Relaxed structures: Pnma SrCO3(001) on I41/a SrAu2O4(100)

2 cells of SrCO3(001) on 1 of SrAu2O4(100), with [100] along [010]; the film is strained by +4.4% and −0.1% in the plane and −1.4% along its normal. The learned potential PET-MAD placed the film on the substrate, for up to three pairs of terminations. DFT then relaxed up to 6 Å on each side of the interface, with the rest of the substrate held and the rest of the film rigid, and the same atoms of each slab alone.

The interface (24 Au, 20 C, 108 O and 32 Sr atoms), relaxed in r2SCAN+rVV10:
184
Lattice="6.1756 0 0 0 10.201 0 0 0 53.76" pbc="T T F"
O 0.914 8 7.442
Au 6.035 6.366 7.679
O 5.31 4.56 7.887
O 4.328 7.287 8.093
O 1.248 0.521 8.431
Sr 6.114 2.442 9.05
Sr 3.256 5.217 9.136
Au 1.55 8.918 9.089
Au 4.583 8.946 9.129
O 4.748 0.519 10.013
O 1.825 7.109 9.997
O 3.986 3.057 10.404
O 0.998 4.581 10.386
Au 3.018 1.291 10.608
Au 0.085 6.352 10.633
O 2.163 9.704 10.85
O 5.341 8.123 10.88
O 1.278 2.072 11.235
O 4.486 5.605 11.26
Sr 0 0.019 12.151
Au 1.546 3.822 12.159
Au 4.639 3.819 12.159
Sr 3.086 7.666 12.176
O 4.836 2.052 13.088
O 1.748 5.599 13.088
O 0.922 8.149 13.505
O 4.01 9.703 13.505
Au 3.088 1.275 13.709
Au 0 6.376 13.709
O 2.166 3.049 13.913
O 5.253 4.602 13.913
O 1.34 0.498 14.331
O 4.428 7.152 14.331
Sr 0 2.55 15.253
Sr 3.088 5.101 15.253
Au 1.544 8.926 15.253
Au 4.632 8.926 15.253
O 4.836 0.498 16.175
O 1.748 7.152 16.175
O 4.01 3.049 16.593
O 0.922 4.602 16.593
Au 3.088 1.275 16.797
Au 0 6.376 16.797
O 5.253 8.149 17.001
O 2.166 9.703 17.001
O 1.34 2.052 17.419
O 4.428 5.599 17.419
Sr 0 0 18.341
Au 1.544 3.825 18.341
Au 4.632 3.825 18.341
Sr 3.088 7.651 18.341
O 4.836 2.052 19.263
O 1.748 5.599 19.263
O 0.922 8.149 19.681
O 4.01 9.703 19.681
Au 3.088 1.275 19.885
Au 0 6.376 19.885
O 2.166 3.049 20.089
O 5.253 4.602 20.089
O 1.339 0.503 20.498
O 4.429 7.147 20.502
Sr 0.027 2.566 21.447
Sr 3.097 5.11 21.449
Au 1.536 8.931 21.41
Au 4.626 8.918 21.41
O 4.81 0.514 22.287
O 1.756 7.163 22.334
O 4.046 3.074 22.807
O 0.945 4.593 22.808
Au 3.073 1.282 22.985
Au 0.037 6.362 23.001
O 2.138 9.71 23.144
O 5.258 8.121 23.154
O 1.349 2.027 23.687
O 4.479 5.632 23.693
Sr 6.066 10.148 24.347
Sr 3.122 7.605 24.463
Au 4.602 3.838 24.559
Au 1.595 3.851 24.56
O 4.872 1.98 25.196
O 1.724 5.716 25.255
O 3.965 9.598 25.442
Au 3.275 1.137 26.013
O 2.261 2.928 26.242
O 5.061 4.753 26.403
Sr 0.46 6.726 27.008
O 6.08 9.453 27.012
Sr 0.244 1.963 27.195
O 2.453 8.327 27.583
O 2.237 0.401 27.665
C 4.825 4.436 27.673
O 4.503 3.269 28.034
C 2.346 9.398 28.229
C 5.599 9.427 28.189
O 1.996 5.451 28.303
O 5.064 5.378 28.503
O 5.314 0.329 28.824
O 1.197 3.423 28.838
O 5.468 8.305 28.827
C 1.985 4.425 29.05
O 2.325 9.435 29.516
Sr 3.289 1.807 29.708
Sr 3.449 6.912 29.689
O 2.695 4.395 30.127
Sr 0.221 9.384 31.048
O 1.174 1.75 31.095
Sr 0.21 4.276 31.129
O 1.198 6.867 31.087
O 4.585 0.654 31.941
O 4.178 2.84 31.907
O 4.585 5.754 31.941
O 4.178 7.94 31.907
C 1.291 1.754 32.37
C 1.291 6.855 32.37
C 4.377 1.754 32.58
C 4.377 6.854 32.58
O 1.496 0.655 33.007
O 1.099 2.841 33.04
O 1.496 5.755 33.007
O 1.099 7.942 33.04
O 4.31 1.765 33.867
Sr 3.335 4.3 33.858
O 4.31 6.865 33.867
Sr 3.335 9.4 33.858
Sr 0.316 1.748 35.233
O 5.516 4.277 35.221
Sr 0.316 6.848 35.233
O 5.516 9.378 35.221
O 2.566 3.205 36.048
O 2.566 8.306 36.048
O 2.147 0.287 36.088
O 2.147 5.387 36.088
C 5.446 4.29 36.51
C 5.446 9.39 36.51
C 2.358 4.289 36.724
C 2.358 9.389 36.724
O 5.238 0.29 37.15
O 5.238 5.391 37.15
O 5.652 3.204 37.187
O 5.652 8.304 37.187
Sr 3.403 1.747 38.002
O 2.427 4.283 38.011
Sr 3.403 6.847 38.002
O 2.427 9.383 38.011
O 1.222 1.766 39.37
Sr 0.247 4.296 39.378
O 1.222 6.866 39.37
Sr 0.247 9.396 39.378
O 4.585 0.654 40.228
O 4.178 2.84 40.195
O 4.585 5.754 40.228
O 4.178 7.94 40.195
C 1.291 1.754 40.657
C 1.291 6.855 40.657
C 4.377 1.754 40.868
C 4.377 6.854 40.868
O 1.496 0.655 41.295
O 1.099 2.841 41.327
O 1.496 5.755 41.295
O 1.099 7.942 41.327
O 4.29 1.761 42.149
Sr 3.327 4.284 42.137
O 4.29 6.861 42.149
Sr 3.327 9.384 42.137
Sr 0.309 1.723 43.501
O 5.53 4.297 43.485
Sr 0.309 6.823 43.501
O 5.53 9.397 43.485
O 2.289 0.291 44.383
O 2.298 3.173 44.367
O 2.289 5.391 44.383
O 2.298 8.273 44.367
C 5.413 4.282 44.776
C 5.413 9.382 44.776
C 2.371 4.278 45.041
C 2.371 9.379 45.041
O 5.369 0.296 45.409
O 5.374 3.151 45.383
O 5.369 5.397 45.409
O 5.374 8.252 45.383
Sr 3.502 1.731 45.991
Sr 3.502 6.831 45.991
O 2.609 4.271 46.29
O 2.609 9.371 46.29

The strained slab of Pnma SrCO3(001) alone (20 C, 60 O and 20 Sr atoms), relaxed in r2SCAN+rVV10:
100
Lattice="6.1756 0 0 0 10.201 0 0 0 33.6" pbc="T T F"
O 5.699 4.229 7.132
O 5.699 9.33 7.132
Sr 0.414 1.691 7.403
Sr 0.414 6.792 7.403
O 2.285 0.262 8.013
O 2.286 3.114 8.038
O 2.285 5.362 8.013
O 2.286 8.214 8.038
C 5.47 4.237 8.383
C 5.47 9.337 8.383
C 2.333 4.245 8.643
C 2.333 9.346 8.643
O 5.394 0.253 9.041
O 5.394 5.353 9.041
O 5.397 3.128 9.056
O 5.397 8.228 9.056
Sr 3.406 1.685 9.912
O 2.456 4.259 9.935
Sr 3.406 6.785 9.911
O 2.456 9.36 9.935
O 1.211 1.728 11.269
Sr 0.249 4.251 11.268
O 1.211 6.828 11.269
Sr 0.249 9.352 11.268
O 4.595 0.622 12.123
O 4.188 2.807 12.09
O 4.595 5.722 12.123
O 4.188 7.908 12.09
C 1.301 1.722 12.552
C 1.301 6.822 12.552
C 4.387 1.721 12.763
C 4.387 6.822 12.763
O 1.506 0.622 13.19
O 1.109 2.809 13.223
O 1.506 5.723 13.19
O 1.109 7.909 13.223
Sr 3.345 4.267 14.04
Sr 3.345 9.368 14.04
O 4.32 1.732 14.05
O 4.32 6.833 14.05
Sr 0.326 1.715 15.416
O 5.526 4.245 15.404
Sr 0.326 6.816 15.416
O 5.526 9.346 15.404
O 2.576 3.173 16.231
O 2.576 8.273 16.231
O 2.157 0.254 16.271
O 2.157 5.355 16.271
C 5.456 4.257 16.693
C 5.456 9.358 16.693
C 2.368 4.256 16.906
C 2.368 9.357 16.906
O 5.248 0.258 17.333
O 5.248 5.359 17.333
O 5.662 3.171 17.369
O 5.662 8.272 17.369
Sr 3.413 1.715 18.185
O 2.437 4.25 18.194
Sr 3.413 6.815 18.185
O 2.437 9.351 18.194
O 1.232 1.733 19.553
Sr 0.258 4.263 19.56
O 1.232 6.834 19.553
Sr 0.258 9.364 19.56
O 4.595 0.622 20.411
O 4.188 2.807 20.377
O 4.595 5.722 20.411
O 4.188 7.908 20.377
C 1.301 1.722 20.84
C 1.301 6.822 20.84
C 4.387 1.721 21.05
C 4.387 6.822 21.05
O 1.506 0.622 21.477
O 1.109 2.809 21.51
O 1.506 5.723 21.477
O 1.109 7.909 21.51
O 4.3 1.729 22.331
Sr 3.337 4.251 22.32
O 4.3 6.829 22.331
Sr 3.337 9.351 22.32
Sr 0.319 1.69 23.684
O 5.54 4.264 23.668
Sr 0.319 6.791 23.684
O 5.54 9.365 23.668
O 2.299 0.259 24.566
O 2.308 3.14 24.55
O 2.299 5.359 24.566
O 2.308 8.241 24.55
C 5.423 4.25 24.959
C 5.423 9.35 24.959
C 2.381 4.246 25.224
C 2.381 9.346 25.224
O 5.379 0.264 25.591
O 5.384 3.119 25.565
O 5.379 5.364 25.591
O 5.384 8.219 25.565
Sr 3.512 1.698 26.173
Sr 3.512 6.799 26.173
O 2.619 4.238 26.473
O 2.619 9.339 26.473
